Relaxed crystal structures

Mn3GeTe4 (R-3m), relaxed in r2SCAN+rVV10:
{"group": "R-3m", "cell": {"a": 4.126, "c": 40.15}, "sites": [["Ge", "3a", 0, 0, 0], ["Mn", "3b", 0, 0, 0.5], ["Mn", "6c", 0, 0, 0.4185], ["Te", "6c", 0, 0, 0.2893], ["Te", "6c", 0, 0, 0.1258]]}

Mn3Ge2Te5 (P-3m1), relaxed in r2SCAN+rVV10:
{"group": "P-3m1", "cell": {"a": 4.144, "c": 16.802}, "sites": [["Te", "1a", 0, 0, 0], ["Ge", "2d", "1/3", "2/3", 0.102], ["Te", "2d", "2/3", "1/3", 0.2082], ["Mn", "2c", 0, 0, 0.3056], ["Te", "2d", "1/3", "2/3", 0.4026], ["Mn", "1b", 0, 0, 0.5]]}

MnTe (P63/mmc), relaxed in r2SCAN+rVV10:
{"group": "P6_3/mmc", "cell": {"a": 4.099, "c": 13.288}, "sites": [["Mn", "4f", "1/3", "2/3", 0.1262], ["Te", "2a", 0, 0, 0], ["Te", "2d", "1/3", "2/3", 0.75]]}

Mn3SnTe4 (R-3m), relaxed in r2SCAN+rVV10:
{"group": "R-3m", "cell": {"a": 4.184, "c": 41.151}, "sites": [["Sn", "3a", 0, 0, 0], ["Mn", "3b", 0, 0, 0.5], ["Mn", "6c", 0, 0, 0.4212], ["Te", "6c", 0, 0, 0.2846], ["Te", "6c", 0, 0, 0.1272]]}
